Relaxed crystal structures

LaPd5Sb (R-3), relaxed in r2SCAN:
{"group": "R-3", "cell": {"a": 5.362, "c": 31.419}, "sites": [["La", "3a", 0, 0, 0], ["La", "3b", 0, 0, 0.5], ["Pd", "6c", 0, 0, 0.1662], ["Pd", "6c", 0, 0, 0.3144], ["Pd", "18f", 0.0015, 0.4597, 0.5743], ["Sb", "6c", 0, 0, 0.396]]}

Mg3Pd4Sb (Im-3m), relaxed in r2SCAN:
{"group": "Im-3m", "cell": {"a": 6.391}, "sites": [["Sb", "2a", 0, 0, 0], ["Mg", "6b", 0, 0.5, 0.5], ["Pd", "8c", 0.25, 0.25, 0.25]]}

Ca2Pd2Sb (Immm), relaxed in PBEsol:
{"group": "Immm", "cell": {"a": 8.593, "b": 5.658, "c": 4.524}, "sites": [["Sb", "2a", 0, 0, 0], ["Ca", "4f", 0.1989, 0.5, 0], ["Pd", "4h", 0, 0.2623, 0.5]]}

Ca2Pd2Sb (Immm), relaxed in r2SCAN:
{"group": "Immm", "cell": {"a": 8.641, "b": 5.723, "c": 4.562}, "sites": [["Sb", "2a", 0, 0, 0], ["Ca", "4f", 0.1992, 0.5, 0], ["Pd", "4h", 0, 0.2628, 0.5]]}

Sr2Pd2Sb (Immm), relaxed in r2SCAN:
{"group": "Immm", "cell": {"a": 9.175, "b": 5.896, "c": 4.654}, "sites": [["Sb", "2a", 0, 0, 0], ["Sr", "4f", 0.2002, 0.5, 0], ["Pd", "4h", 0, 0.2617, 0.5]]}

Ca4Pd4GeSb (C2/m), relaxed in r2SCAN:
{"group": "C2/m", "cell": {"a": 7.157, "b": 8.779, "c": 7.156, "beta": 103.23}, "sites": [["Sb", "2a", 0, 0, 0], ["Ge", "2d", 0, 0.5, 0.5], ["Pd", "4i", 0.1332, 0, 0.3911], ["Pd", "4i", 0.3907, 0, 0.1341], ["Ca", "8j", 0.2504, 0.1988, 0.7475]]}

CaLaPd2Sb (Imm2), relaxed in r2SCAN:
{"group": "Imm2", "cell": {"a": 5.933, "b": 4.648, "c": 8.515}, "sites": [["Sb", "2a", 0, 0, 0], ["Ca", "2b", 0, 0.5, 0.7043], ["La", "2b", 0, 0.5, 0.2982], ["Pd", "4c", 0.2271, 0, 0.5012]]}

Ca2Pd2Sb (P4/mbm), relaxed in r2SCAN:
{"group": "P4/mbm", "cell": {"a": 7.257, "c": 4.28}, "sites": [["Sb", "2a", 0, 0, 0], ["Pd", "4g", 0.3658, 0.8658, 0], ["Ca", "4h", 0.1746, 0.6746, 0.5]]}
